Relaxed structures: amorphous SiO2/HfO2 with an oxide layer of 75% La and 25% Sc

Each slab has the added oxide between SiO2 below and HfO2 above. Learned potentials melted, quenched and relaxed it. DFT then relaxed only its middle, for up to 12 steps.

A slab (Hf24La6O108Sc2Si24), relaxed in r2SCAN:
164
Lattice="10.5 0 0 0 10.5 0 0 0 30" pbc="T T F"
O 2.996 5.014 5.466
O 5.246 6.572 5.807
O 5.366 3.873 5.867
Si 4.455 5.193 6.169
O 0.257 4.085 6.431
O 7.318 8.254 6.402
Si 1.819 4.564 6.534
O 7.016 1.911 6.606
O 10.146 8.079 6.756
Si 5.887 7.631 6.892
O 3.101 0.407 6.987
Si 5.922 2.995 7.127
O 2.465 3.141 7.055
O 4.772 8.794 7.144
O 1.563 6.036 7.197
Si 8.675 8.676 7.239
O 8.685 10.321 7.288
Si 8.118 1.306 7.64
Si 0.922 7.451 7.636
O 2.119 8.527 7.573
Si 3.167 1.871 7.735
Si 3.418 9.474 7.72
O 9.255 2.443 7.751
O 4.248 5.209 7.827
O 4.739 2.2 7.883
Si 10.026 3.853 7.884
O 6.521 4.073 8.218
O 9.201 5.213 8.284
O 6.17 6.789 8.265
Si 5.619 5.339 8.737
O 8.483 7.932 8.665
O 0.644 3.569 9.038
O 7.323 1.287 9.054
O 0.328 7.123 9.13
O 2.486 1.594 9.191
Si 9.276 6.598 9.183
O 3.622 9.763 9.323
Si 1.528 2.633 10.072
O 6.066 9.512 10.229
Si 6.586 0.571 10.297
O 5.581 5.204 10.326
Si 4.499 10.014 10.639
O 5.098 1.1 10.735
O 9.057 6.361 10.765
O 0.502 1.825 11.039
O 2.535 3.513 11.011
O 7.724 0.748 11.457
O 9.066 8.889 11.484
O 3.557 9.543 11.82
Si 5.466 5.312 11.944
Si 9.672 7.391 11.912
O 0.739 7.688 12.023
La 1.141 10.128 12.071
O 4.687 6.59 12.394
Si 8.279 9.985 12.396
La 9.247 2.691 12.488
Si 3.17 3.468 12.528
O 4.775 3.913 12.517
O 6.944 5.221 12.707
O 10.476 4.454 12.931
O 6.969 9.35 13.038
O 9.397 0.248 13.256
O 2.989 2.085 13.291
O 8.932 6.929 13.293
O 2.556 4.791 13.352
La 2.959 7.6 13.48
Si 7.663 6.144 13.899
Si 1.04 4.955 14.022
O 1.882 9.62 14.013
Si 6.294 8.836 14.446
O 4.708 9.035 14.409
O 6.623 7.22 14.506
O 0.913 6.461 14.555
O 9.556 2.401 14.696
O 7.865 5.057 15.096
La 3.346 0.527 15.16
O 1.115 3.977 15.32
La 5.473 4.265 15.449
Si 0.385 2.578 15.636
O 7.063 9.68 15.577
O 1.288 1.29 15.732
O 2.647 7.58 16.13
La 8.638 0.53 16.303
O 4.6 2.446 16.315
Sc 0.599 7.453 16.337
O 7.115 2.828 16.739
O 4.942 6.252 16.72
Sc 8.595 4.33 16.944
Si 4.001 7.582 16.969
O 10.175 9.166 16.958
O 10.086 2.731 17.058
O 4.63 9.066 17.075
O 10.002 5.98 17.151
Hf 5.589 2.304 18.122
O 6.801 0.499 18.317
O 7.127 4.911 18.293
O 1.449 0.725 18.632
O 4.269 0.792 18.648
O 3.784 7.294 18.6
O 1.068 7.608 18.635
O 9.401 0.713 18.692
O 1.525 4.101 18.668
O 4.539 4.062 18.689
O 6.521 7.745 18.739
O 9.447 4.097 18.922
Hf 5.46 5.923 18.936
Hf 0.267 9.577 18.866
Hf 5.462 9.561 18.873
Hf 0.286 5.696 19.021
Hf 0.258 2.405 19.061
O 6.902 2.545 19.874
Hf 7.972 0.789 20.116
Hf 2.885 0.73 20.169
Hf 2.99 4.069 20.169
Hf 7.926 4.273 20.19
Hf 2.629 7.625 20.238
Hf 7.826 7.738 20.307
O 9.406 9.181 20.377
O 1.691 9.426 20.383
O 1.683 2.409 20.505
O 1.684 5.86 20.513
O 9.351 6.127 20.471
O 4.198 9.361 20.518
O 6.885 9.569 20.488
O 4.192 5.881 20.626
O 6.786 5.932 20.584
O 9.397 2.337 20.677
O 4.157 2.399 20.705
O 3.022 0.673 22.295
O 8.273 0.673 22.284
O 3.023 4.152 22.294
O 8.274 4.151 22.286
O 3.036 7.662 22.29
O 8.287 7.662 22.281
O 0.303 0.664 22.491
O 5.551 0.663 22.49
O 0.304 4.157 22.491
O 5.552 4.157 22.49
O 0.314 7.66 22.481
O 5.562 7.661 22.478
Hf 4.435 2.411 22.781
Hf 9.687 2.409 22.774
Hf 4.447 5.91 22.772
Hf 9.7 5.908 22.768
Hf 4.447 9.411 22.774
Hf 9.7 9.411 22.766
Hf 1.777 0.661 23.882
Hf 7.03 0.662 23.873
Hf 1.779 4.157 23.881
Hf 7.03 4.157 23.874
Hf 1.785 7.659 23.875
Hf 7.037 7.66 23.866
O 3.081 5.909 24.245
O 8.332 5.909 24.236
O 3.081 9.412 24.246
O 8.332 9.413 24.235
O 0.629 2.409 24.304
O 3.073 2.412 24.263
O 5.882 2.411 24.303
O 8.324 2.411 24.253
O 0.64 5.913 24.299
O 5.892 5.915 24.294
O 0.639 9.407 24.297
O 5.893 9.408 24.296

A slab (Hf24La6O108Sc2Si24), relaxed in r2SCAN:
164
Lattice="10.5 0 0 0 10.5 0 0 0 29" pbc="T T F"
O 10.183 8.895 5.022
O 0.717 1.18 5.246
O 9.416 6.224 5.294
O 10.373 3.712 5.371
O 7.665 4.291 5.643
O 4.187 0.811 5.74
Si 0.645 10.102 5.718
O 5.076 3.48 5.785
Si 9.2 7.764 5.788
O 7.568 8.087 5.842
O 2.51 2.918 5.922
Si 9.216 4.729 5.947
O 2.205 9.547 5.873
Si 0.905 2.618 6.048
O 4.89 8.663 6.195
Si 3.995 2.358 6.314
Si 6.223 4.49 6.391
O 5.842 6.102 6.353
Si 3.746 9.859 6.414
Si 6.169 7.696 6.651
O 10.27 10.38 7.051
O 9.73 7.758 7.323
O 9.373 4.705 7.577
O 0.59 2.769 7.668
O 4.166 2.169 7.935
O 6.368 3.982 7.919
O 3.679 10.112 8.034
Si 9.988 9.17 8.065
O 6.127 0.39 8.216
O 6.428 7.874 8.275
Si 10.389 3.931 8.59
Si 4.596 0.791 8.697
O 0.977 9.071 8.685
O 8.571 9.499 8.742
Si 7.442 0.122 9.142
O 8.204 1.545 9.118
O 0.855 5.152 9.072
Si 6.339 4.285 9.503
O 5.992 5.832 9.814
Si 6.396 7.388 9.805
O 10.094 3.1 9.97
O 3.263 5.035 10.092
O 5.25 3.348 10.21
O 7.729 3.874 10.229
Si 1.812 5.698 10.249
O 4.431 0.513 10.273
Si 8.6 2.531 10.321
O 2.138 7.304 10.278
Si 1.147 8.617 10.275
O 5.221 8.314 10.504
O 6.84 10.3 10.63
O 7.725 7.537 10.68
O 10.237 7.971 10.802
Si 3.975 3.91 11.058
Si 5.307 9.903 11.1
O 2.988 2.677 11.241
O 1.632 9.84 11.171
O 8.805 1.627 11.622
O 1.161 5.312 11.678
Si 8.899 7.94 11.726
La 1.243 1.532 11.754
O 4.504 4.763 12.328
O 8.695 9.43 12.31
La 4.181 7.252 12.593
O 4.771 9.724 12.582
Si 8.728 0.47 12.833
O 8.955 6.892 12.959
O 7.752 4.415 13.225
Si 1.315 5.12 13.289
O 10.222 0.725 13.417
O 2.087 3.714 13.514
O 6.086 6.636 13.513
O 7.474 0.738 13.773
Si 8.802 5.471 13.818
Sc 5.877 4.624 13.87
O 10.331 4.889 13.861
O 2.213 6.293 13.941
O 4.639 3.071 14.531
O 2.415 1.702 14.836
Si 3.053 3.193 14.772
O 4.145 7.922 14.86
La 3.661 10.212 15.055
O 8.417 5.714 15.4
La 6.613 7.593 15.601
La 0.216 1.26 15.68
O 5.122 5.538 15.734
Sc 3.294 6.383 15.735
Hf 7.318 0.92 15.805
O 8.556 2.514 15.864
O 2.733 4.239 16.011
O 5.707 10.057 16.032
O 1.681 9.818 16.072
O 8.719 10.145 16.12
O 0.368 3.405 16.75
Hf 8.993 4.21 16.952
O 6.996 3.877 17.445
O 6.677 6.411 17.649
Hf 5.335 4.925 17.729
O 10.453 5.719 17.742
O 3.521 0.611 17.768
O 6.999 0.811 17.847
O 3.311 5.914 17.762
O 3.634 8.577 17.751
O 0.093 0.608 17.933
Hf 1.609 4.58 17.893
O 10.454 8.553 17.913
O 7.069 8.788 17.945
Hf 1.758 9.654 18.078
Hf 5.308 9.872 18.22
Hf 8.838 9.804 18.255
O 4.655 3.238 18.71
O 9.235 3.227 18.82
O 1.771 2.99 19.101
Hf 3.465 1.794 19.376
La 7.016 2.495 19.363
Hf 10.412 7.048 19.366
Hf 3.529 7.217 19.4
Hf 7.057 7.259 19.441
Hf 0.033 1.881 19.459
O 1.787 8.212 19.559
O 5.253 5.762 19.739
O 5.247 8.381 19.677
O 8.776 8.379 19.728
O 5.158 0.638 19.85
O 1.671 5.683 19.787
O 1.779 0.499 19.853
O 8.854 0.642 19.862
O 8.665 5.872 19.868
O 3.485 1.696 21.52
O 6.984 1.694 21.521
O 10.491 1.698 21.522
O 3.484 6.946 21.519
O 6.988 6.942 21.517
O 10.495 6.948 21.52
O 3.482 4.418 21.717
O 6.984 4.416 21.714
O 10.485 4.419 21.713
O 3.486 9.669 21.72
O 6.985 9.666 21.714
O 10.487 9.669 21.719
Hf 1.736 0.284 22.006
Hf 5.235 0.282 22.005
Hf 8.735 0.28 22.006
Hf 1.734 5.535 22.003
Hf 5.232 5.53 21.999
Hf 8.734 5.531 22.001
Hf 3.481 2.946 23.106
Hf 6.982 2.944 23.105
Hf 10.485 2.947 23.106
Hf 3.486 8.194 23.106
Hf 6.985 8.192 23.103
Hf 10.488 8.197 23.108
O 5.233 1.649 23.479
O 8.731 1.649 23.477
O 1.735 1.654 23.479
O 1.731 4.096 23.532
O 5.233 4.09 23.527
O 8.733 4.091 23.528
O 1.735 6.902 23.479
O 5.236 6.897 23.472
O 8.736 6.899 23.472
O 1.737 9.344 23.536
O 5.237 9.339 23.53
O 8.733 9.341 23.531

A slab (Hf24La6O108Sc2Si24), relaxed in r2SCAN:
164
Lattice="10.5 0 0 0 10.5 0 0 0 29" pbc="T T F"
O 1.71 0.561 5.007
O 2.025 3.406 5.135
O 8.828 3.955 5.446
O 2.77 6.049 5.397
O 9.518 6.581 5.387
O 4.935 7.755 5.51
O 2.35 8.626 5.515
O 10.242 9.147 5.481
Si 1.447 2 5.728
O 10.325 1.927 5.851
Si 1.227 9.735 5.85
O 7.623 1.511 5.956
Si 3.375 7.465 5.965
Si 2.111 4.739 6.111
O 7.717 8.217 6.062
Si 8.882 2.516 6.223
Si 9.522 5.212 6.23
Si 9.323 7.994 6.169
Si 6.15 8.318 6.481
O 0.576 4.932 6.609
O 5.924 9.937 6.574
Si 6.875 0.625 7.122
O 2.175 1.933 7.185
O 3.033 4.495 7.406
O 1.116 10.161 7.44
O 8.635 5.38 7.597
O 3.365 7.484 7.591
O 9.944 7.774 7.675
O 8.842 2.826 7.821
O 5.944 7.46 7.861
O 8.086 10.448 7.967
O 5.98 1.523 8.114
Si 1.67 0.915 8.338
Si 8.258 4.146 8.572
Si 4.543 7.228 8.68
O 6.67 3.954 8.796
Si 3.527 4.463 8.916
O 4.234 3.055 9.144
O 4.61 5.672 9.06
Si 10.322 8.216 9.227
Si 5.767 2.616 9.284
O 10.037 9.797 9.456
Si 8.586 10.469 9.513
O 1.372 7.999 9.624
O 1.804 1.064 9.829
O 2.345 4.692 9.98
O 4.042 8.076 9.966
O 8.863 4.089 10.083
O 8.781 1.384 10.274
O 9.334 7.531 10.343
O 7.587 9.525 10.389
Si 2.574 8.025 10.727
O 6.159 2.286 10.779
Si 9.105 2.769 11.07
Si 8.147 8.208 11.281
Si 2.859 5.125 11.488
O 0.134 2.838 11.559
O 4.418 4.938 11.631
O 2.425 6.688 11.619
O 7.022 7.085 11.558
La 6.585 4.671 11.662
O 2.539 9.281 11.752
O 8.152 2.925 12.35
O 2.134 4.18 12.572
Si 0.587 3.818 12.75
O 8.493 8.954 12.687
O 5.101 9.846 12.737
La 7.267 0.69 12.876
O 10.256 5.164 13.029
Si 3.522 9.591 13.059
La 5.898 7.748 13.672
O 9.533 0.902 13.9
O 5.938 5.317 13.85
O 3.443 8.151 13.893
O 2.888 0.257 13.954
La 0.288 9.413 14.228
O 0.443 3.174 14.275
O 9.976 7.288 14.872
Si 10.207 1.89 15
Hf 0.144 5.434 15.021
O 6.687 0.685 15.103
O 3.999 3.697 15.181
Si 5.257 4.77 15.198
O 2.003 6.153 15.272
O 7.034 7.94 15.527
La 4.356 1.013 15.637
O 0.814 1.018 15.764
O 4.7 9.226 15.81
O 9.031 2.387 16.011
O 4.545 6.05 16.003
Hf 3.174 7.785 15.972
O 6.354 4.036 16.088
O 8.914 5.312 16.139
O 1.698 9.031 16.166
O 9.501 9.426 16.224
Hf 8.726 7.501 16.447
Sc 8.097 0.381 16.699
Hf 2.892 4.676 16.675
O 0.913 4.362 16.763
Hf 7.972 3.753 17.1
Sc 5.916 8.369 17.224
Hf 1.175 10.427 17.548
O 7.06 1.847 17.739
O 2.796 1.026 17.82
O 6.903 6.672 17.799
O 3.973 8.157 17.945
O 7.514 9.332 17.928
O 2.349 6.187 17.972
O 9.906 7.005 18.041
O 9.936 0.745 18.244
O 3.653 3.597 18.157
Hf 0.452 5.308 18.608
O 9.344 3.914 18.667
O 6.704 4.087 19.046
O 1.382 8.987 19.018
Hf 2.88 2.306 19.453
O 1.223 3.599 19.494
Hf 6.498 5.99 19.544
Hf 2.819 7.525 19.478
Hf 6.487 2.21 19.596
Hf 10.081 2.254 19.632
La 9.522 8.64 19.625
O 1.239 1.17 20.134
O 4.693 1.476 20.061
O 4.625 6.521 20.109
O 8.222 1.417 20.186
O 1.159 6.457 20.154
O 8.23 6.581 20.207
O 2.945 2.551 21.778
O 6.445 2.558 21.783
O 9.938 2.555 21.772
O 2.953 7.8 21.773
O 6.46 7.806 21.777
O 9.944 7.801 21.768
O 2.952 0.024 21.965
O 6.45 0.028 21.973
O 9.946 0.027 21.962
O 2.95 5.272 21.974
O 6.449 5.279 21.98
O 9.948 5.273 21.97
Hf 1.197 1.139 22.251
Hf 4.7 1.143 22.264
Hf 8.198 1.147 22.257
Hf 1.199 6.386 22.255
Hf 4.7 6.391 22.262
Hf 8.202 6.394 22.259
Hf 2.946 3.801 23.366
Hf 6.447 3.808 23.37
Hf 9.945 3.802 23.362
Hf 2.951 9.053 23.356
Hf 6.455 9.056 23.362
Hf 9.95 9.055 23.352
O 1.19 2.506 23.727
O 4.693 2.508 23.74
O 8.198 2.513 23.735
O 1.199 7.758 23.721
O 4.705 7.759 23.732
O 8.209 7.762 23.734
O 1.197 4.949 23.789
O 4.694 4.952 23.794
O 8.199 4.956 23.791
O 1.201 10.2 23.777
O 4.7 10.2 23.786
O 8.203 10.206 23.784

A slab (Hf24La6O108Sc2Si24), relaxed in r2SCAN:
164
Lattice="10.5 0 0 0 10.5 0 0 0 29" pbc="T T F"
O 8.546 9.016 5.022
O 9.991 1.163 5.219
O 8.214 6.169 5.251
O 1.482 3.083 5.647
O 9.409 3.753 5.664
O 6.736 4.058 5.847
Si 7.879 7.685 5.785
Si 9.007 10.452 5.773
O 2.165 5.665 5.931
O 6.249 7.796 5.94
O 7.59 0.715 5.99
Si 10.462 2.546 6.008
Si 8.198 4.75 6.094
O 3.49 7.952 6.234
O 4.088 3.887 6.268
Si 2.477 4.132 6.415
O 5.176 10.099 6.456
Si 4.969 8.501 6.678
Si 2.273 7.023 6.829
Si 5.566 3.624 6.896
O 0.841 7.789 6.878
Si 6.334 0.602 7.008
O 9.816 9.944 7.098
O 5.664 2.043 7.209
O 8.616 7.689 7.223
O 10.492 2.224 7.59
Si 10.016 8.405 7.599
O 8.33 4.993 7.711
O 2.137 4.033 8
O 5.89 4.426 8.295
O 4.992 8.235 8.267
O 6.987 0.029 8.373
O 2.608 6.528 8.354
Si 7.31 4.896 8.975
Si 10.221 1.832 9.102
Si 1.923 5.231 9.086
O 10.428 8.405 9.169
O 8.622 1.721 9.295
O 6.9 6.458 9.387
O 0.464 0.477 9.513
O 0.317 5.451 9.454
Si 5.62 7.49 9.647
Si 7.706 0.455 9.748
O 0.113 3.011 10.147
O 8.273 4.308 10.131
Si 10.307 9.647 10.199
Si 9.909 4.453 10.354
O 4.625 6.432 10.426
O 8.71 9.85 10.353
O 2.611 4.85 10.493
O 5.8 8.774 10.58
O 6.81 0.964 10.962
Si 3.884 5.381 11.376
Sc 5.148 10.428 11.487
O 3.949 1.522 11.625
O 0.509 9.509 11.619
O 4.685 4.067 11.916
O 9.904 4.684 11.959
La 8.22 2.382 12.713
Si 4.582 2.578 12.663
O 3.241 6.101 12.679
O 0.309 1.501 12.936
Si 0.577 10.373 13.018
O 6.004 2.028 13.191
O 7.594 5.45 13.329
Si 9.241 5.417 13.322
O 4.764 9.707 13.277
O 2.095 10.091 13.538
O 9.985 6.742 13.622
La 1.489 3.541 13.786
O 3.658 2.712 14.04
O 9.966 9.832 14.034
Si 3.445 9.547 14.217
O 9.611 4.128 14.336
Si 3.614 6.393 14.259
O 7.086 7.91 14.437
O 5.185 6.003 14.462
Si 6.775 6.352 14.547
O 8.212 1.519 14.639
O 3.336 7.966 14.613
La 6.386 0.134 15.055
O 2.628 5.423 15.09
O 3.827 0.055 15.46
La 9.324 8.02 15.493
O 1.585 2.343 15.784
La 10.045 0.855 15.938
O 7.473 5.768 15.937
Hf 3.642 2.02 16.1
O 5.596 2.201 16.3
Sc 9.261 4.622 16.342
O 10.345 6.149 16.443
O 0.705 9.293 16.457
O 7.855 9.715 16.523
La 1.849 5.827 17.427
O 3.139 3.651 17.693
O 0.228 3.832 17.731
O 8.527 1.465 17.774
O 3.095 0.885 17.895
O 5.71 7.644 17.885
O 2.923 7.879 17.924
O 8.16 4.229 17.991
O 5.678 4.304 17.977
O 5.966 0.498 18.114
Hf 6.706 2.478 18.108
O 8.312 7.549 18.051
Hf 1.771 9.555 18.084
O 0.517 0.786 18.206
Hf 6.838 5.94 18.287
Hf 6.96 9.216 18.291
Hf 1.587 2.469 18.468
O 0.324 8.986 19.3
O 0.14 5.921 19.387
Hf 9.403 0.92 19.511
Hf 4.271 4.207 19.497
Hf 9.523 4.216 19.538
Hf 4.233 7.651 19.483
Hf 4.424 0.569 19.56
Hf 9.559 7.546 19.609
O 5.37 2.416 19.653
O 2.942 5.844 19.808
O 5.441 5.982 19.786
O 5.447 9.299 19.822
O 2.925 9.569 19.947
O 8.24 9.593 19.865
O 0.149 2.547 19.951
O 2.856 2.531 20.029
O 8.063 2.472 19.994
O 8.097 5.872 20.003
O 4.021 0.708 21.633
O 9.273 0.71 21.641
O 4.019 4.212 21.634
O 9.27 4.213 21.641
O 4.021 7.71 21.633
O 9.272 7.709 21.64
O 1.493 0.715 21.832
O 6.745 0.717 21.832
O 1.491 4.214 21.83
O 6.744 4.216 21.833
O 1.494 7.714 21.831
O 6.746 7.716 21.834
Hf 2.607 2.466 22.117
Hf 7.859 2.466 22.124
Hf 2.608 5.964 22.118
Hf 7.86 5.965 22.126
Hf 2.609 9.464 22.118
Hf 7.861 9.465 22.125
Hf 0.025 0.714 23.225
Hf 5.272 0.713 23.218
Hf 0.025 4.214 23.224
Hf 5.272 4.214 23.218
Hf 0.025 7.714 23.224
Hf 5.272 7.714 23.219
O 1.171 2.465 23.645
O 3.978 2.463 23.588
O 6.418 2.465 23.646
O 9.229 2.466 23.597
O 1.172 5.963 23.644
O 3.979 5.966 23.589
O 6.419 5.964 23.646
O 9.23 5.966 23.6
O 1.171 9.465 23.644
O 3.979 9.462 23.591
O 6.419 9.467 23.645
O 9.231 9.462 23.598

A slab (Hf24La6O108Sc2Si24), relaxed in r2SCAN:
164
Lattice="10.5 0 0 0 10.5 0 0 0 29" pbc="T T F"
O 1.194 2.421 5.104
O 9.444 0.815 5.464
O 3.773 2.955 5.529
O 1.853 4.984 5.487
O 1.628 7.661 5.582
O 5.391 8.342 5.738
Si 2.246 3.444 5.822
O 3.962 6.274 5.808
O 7.312 9.922 5.763
O 5.031 0.62 5.878
Si 0.433 1.247 5.926
O 1.341 10.381 5.883
O 9.752 8.802 6.053
Si 2.404 6.354 6.177
O 6.418 5.698 6.309
Si 0.856 8.887 6.32
Si 8.786 10.09 6.316
Si 4.861 2.137 6.436
O 6.269 3.005 6.448
Si 5.823 9.786 6.352
Si 5.295 6.881 6.452
Si 6.443 4.4 7.301
O 0.125 1.775 7.429
O 2.088 3.343 7.421
O 2.34 6.485 7.806
O 1.108 8.76 7.918
O 8.699 10.322 7.931
O 4.353 1.982 7.988
O 5.719 9.681 7.98
O 5.27 7.155 8.054
O 5.158 4.375 8.297
O 7.704 4.504 8.332
Si 0.986 2.712 8.409
Si 1.553 7.498 8.82
Si 5.941 8.342 8.909
Si 4.666 3.04 9.149
O 0.121 3.906 9.057
O 7.542 8.382 9.274
O 0.352 6.609 9.375
Si 8.368 9.801 9.404
O 1.311 1.732 9.648
O 7.397 0.42 10.037
Si 7.834 4.545 9.973
O 5.732 2.332 10.114
O 3.379 3.049 10.118
Si 0.124 5.174 10.05
O 2.305 8.238 10.059
O 5.124 8.477 10.282
O 9.655 9.774 10.37
O 9.123 5.285 10.583
O 6.615 5.41 10.551
O 8.028 3.053 10.708
Si 7.038 1.758 10.815
Si 2.456 1.85 10.761
O 2.891 0.301 11.024
O 1.21 4.907 11.193
Si 2.337 9.263 11.327
Si 4.997 8.268 11.876
Si 9.99 10.112 11.952
Si 6.14 5.424 12.132
O 0.919 9.301 12.103
O 2.137 2.521 12.221
O 5.39 4.035 12.315
O 5.173 6.733 12.273
O 3.466 8.642 12.337
O 7.002 1.27 12.393
O 10.216 1.092 12.501
Si 1.555 4.112 12.556
O 6.006 9.305 12.578
O 8.642 9.589 12.762
Si 7.196 10.25 13.121
O 7.332 5.512 13.21
O 2.768 4.795 13.298
O 0.288 3.74 13.435
La 8.443 3.474 13.638
La 4.3 2.974 13.921
Sc 0.689 1.749 14.262
O 0.661 6.805 14.737
O 7.002 10.442 14.708
La 2.858 6.671 14.772
O 6.488 3.058 14.88
O 5.261 7.522 15.073
O 0.865 0.049 15.31
O 9.581 2.189 15.322
O 2.422 2.224 15.4
O 4.517 0.629 15.712
O 4.148 4.577 15.672
La 6.627 5.748 15.736
O 8.928 4.797 15.85
O 8.253 7.609 15.94
O 3.241 8.944 16.047
Hf 5.344 9.232 15.998
Sc 6.346 1.613 16.195
Hf 9.982 6.747 16.268
Hf 2.465 0.355 16.435
La 9.107 10.15 16.402
Hf 3.386 3.42 17.143
O 2.154 6.54 17.142
Hf 9.621 3.332 17.16
O 6.788 10.069 17.223
O 7.921 1.938 17.346
O 10.395 8.465 17.355
O 1.323 3.771 17.518
O 5.387 2.667 17.671
O 10.474 1.514 17.842
O 10.161 5.629 18.043
O 6.328 5.79 17.999
Hf 3.004 8.151 17.994
O 4.969 8.609 17.955
O 2.865 1.636 18.062
O 1.904 9.732 18.196
O 3.507 4.525 18.775
O 8.577 3.646 18.929
Hf 1.593 5.542 18.922
Hf 6.852 2.482 19.069
O 8.584 9.117 19.076
Hf 6.629 9.29 19.146
Hf 1.267 2.092 19.196
Hf 0.089 9.153 19.327
Hf 5.013 5.761 19.496
O 3.301 6.892 19.501
La 8.424 5.834 19.607
O 6.451 0.626 19.884
O 0.754 7.371 19.875
O 1.011 3.942 20.033
O 6.335 7.401 20.035
O 0.786 0.404 20.099
O 6.199 4.132 20.051
O 4.78 2.221 21.665
O 10.03 2.222 21.664
O 4.778 5.724 21.664
O 10.028 5.724 21.663
O 4.778 9.222 21.663
O 10.029 9.225 21.662
O 2.058 2.215 21.86
O 7.307 2.217 21.861
O 2.057 5.714 21.859
O 7.307 5.714 21.862
O 2.057 9.215 21.86
O 7.307 9.215 21.859
Hf 0.944 0.465 22.148
Hf 6.194 0.465 22.147
Hf 0.945 3.965 22.148
Hf 6.194 3.967 22.149
Hf 0.945 7.465 22.146
Hf 6.194 7.465 22.148
Hf 3.53 2.214 23.25
Hf 8.781 2.216 23.249
Hf 3.529 5.715 23.249
Hf 8.781 5.715 23.248
Hf 3.53 9.214 23.248
Hf 8.78 9.215 23.248
O 4.826 0.467 23.62
O 10.076 0.47 23.622
O 4.825 3.969 23.621
O 10.076 3.971 23.618
O 4.825 7.47 23.621
O 10.076 7.47 23.619
O 2.385 0.464 23.674
O 7.635 0.465 23.672
O 2.384 3.964 23.674
O 7.635 3.965 23.677
O 2.385 7.464 23.672
O 7.636 7.465 23.673

A slab (Hf24La6O108Sc2Si24), relaxed in r2SCAN:
164
Lattice="10.5 0 0 0 10.5 0 0 0 29" pbc="T T F"
O 4.05 3.231 5.031
O 6.595 4.036 5.103
O 1.349 4.02 5.283
O 7.47 6.649 5.294
O 6.12 1.372 5.44
O 5.039 7.69 5.449
O 3.249 5.728 5.513
Si 5.555 2.891 5.615
O 9.084 4.483 5.702
O 6.96 9.418 5.65
Si 2.902 4.169 5.763
Si 7.578 5.099 5.867
Si 6.583 7.89 5.93
O 8.576 0.774 6.122
Si 0.034 3.964 6.268
Si 3.808 7.034 6.277
Si 7.029 0.372 6.376
O 2.605 8.134 6.387
O 0.534 10.145 6.619
O 0.008 2.388 6.655
Si 9.966 0.881 6.932
O 5.448 2.96 7.222
Si 1.488 8.949 7.273
O 2.979 3.756 7.354
O 6.995 5.216 7.403
O 0.316 5.029 7.459
O 6.71 7.757 7.554
O 4.504 6.445 7.651
O 0.514 7.755 7.829
O 6.599 0.377 8.001
Si 6.077 6.374 8.121
Si 4.164 3.02 8.179
O 2.411 9.719 8.359
O 9.461 0.794 8.461
Si 0.559 6.25 8.47
O 3.743 1.508 8.587
O 2.023 6.1 9.199
Si 2.77 0.451 9.332
Si 7.309 0.539 9.423
O 4.541 3.861 9.479
O 9.832 6.301 9.503
O 1.38 1.241 9.636
O 6.061 6.104 9.701
Si 10.388 0.648 9.934
O 6.918 1.93 10.114
O 7.637 9.761 10.217
O 10.43 9.653 10.425
Si 5.133 4.994 10.454
Si 2.472 6.46 10.715
O 3.536 10.435 10.663
La 9.011 7.871 10.834
O 9.625 1.716 10.862
O 2.74 8.025 10.906
O 3.839 5.661 11.14
O 6.06 4.184 11.497
Si 6.545 2.592 11.59
O 1.247 6.082 11.68
Si 3.582 9.161 11.693
O 5.076 8.582 11.945
O 10.146 4.025 12.057
O 5.317 1.833 12.245
Si 9.521 2.535 12.267
O 7.346 7.083 12.313
O 7.89 2.746 12.487
Si 0.763 4.971 12.77
Sc 3.771 2.83 13.048
Si 6.057 7.768 12.981
O 2.871 9.559 13.085
O 2.095 4.108 13.184
O 10.193 1.801 13.488
O 5.259 6.694 13.915
O 0.101 5.823 13.965
O 6.578 8.884 14.057
O 3.151 1.443 14.272
O 4.793 3.623 14.499
Si 2.839 10.346 14.538
La 6.949 4.902 14.621
O 7.595 0.698 14.963
Si 7.559 9.607 15.119
O 9.063 8.991 15.178
O 1.462 10.06 15.316
O 4.126 9.91 15.426
Sc 10.207 7.165 15.459
La 10.085 0.958 15.558
La 2.517 4.474 15.582
La 5.329 1.587 15.827
La 4.824 7.721 16.094
O 8.789 6.133 16.176
O 1.479 6.476 16.216
O 1.093 2.809 16.292
O 7.143 3.144 16.284
O 6.306 6.008 16.407
O 6.672 9.408 16.525
O 3.694 3.24 17.331
O 3.754 5.789 17.378
O 0.561 0.78 17.935
Hf 7.656 6.156 17.89
O 8.393 0.885 18.047
O 0.648 8.185 17.968
O 3.155 0.792 18.063
Hf 1.854 2.489 18.067
O 8.536 8.059 18.109
O 3.279 8.281 18.053
Hf 7.454 2.898 18.227
O 8.91 4.422 18.17
Hf 1.965 6.554 18.154
O 5.826 1.659 18.358
O 1.556 4.54 18.427
Hf 7.27 9.609 18.445
Hf 1.82 9.762 18.468
O 6.076 7.565 18.553
O 6.232 4.509 18.756
Hf 4.258 4.494 18.871
Hf 4.433 0.985 19.601
Hf 9.786 0.98 19.614
Hf 9.867 7.992 19.644
O 0.519 2.636 19.695
Hf 10.198 4.549 19.68
Hf 4.535 8.078 19.654
O 5.692 9.834 19.657
O 0.633 6.387 19.786
O 3.498 6.257 19.925
O 3.455 2.789 19.95
O 8.585 6.254 20.017
O 0.522 9.772 19.989
O 8.466 2.636 20.081
O 8.499 9.73 20.101
O 3.206 9.752 20.11
O 4.466 0.999 21.739
O 9.715 1 21.732
O 4.464 4.495 21.739
O 9.713 4.497 21.734
O 4.461 7.994 21.733
O 9.711 7.995 21.727
O 1.936 0.999 21.933
O 7.183 0.995 21.929
O 1.933 4.497 21.933
O 7.183 4.494 21.932
O 1.93 7.997 21.922
O 7.181 7.995 21.922
Hf 3.05 2.748 22.223
Hf 8.299 2.745 22.216
Hf 3.047 6.248 22.217
Hf 8.297 6.246 22.211
Hf 3.047 9.745 22.215
Hf 8.297 9.745 22.209
Hf 0.461 0.995 23.32
Hf 5.712 0.993 23.324
Hf 0.458 4.496 23.322
Hf 5.711 4.495 23.325
Hf 0.458 7.996 23.314
Hf 5.71 7.993 23.317
O 1.604 2.747 23.747
O 4.413 2.749 23.703
O 6.856 2.743 23.743
O 9.662 2.748 23.694
O 1.603 6.249 23.741
O 4.412 6.249 23.694
O 6.855 6.247 23.739
O 9.66 6.251 23.69
O 1.605 9.743 23.739
O 4.413 9.744 23.689
O 6.857 9.742 23.739
O 9.662 9.747 23.684
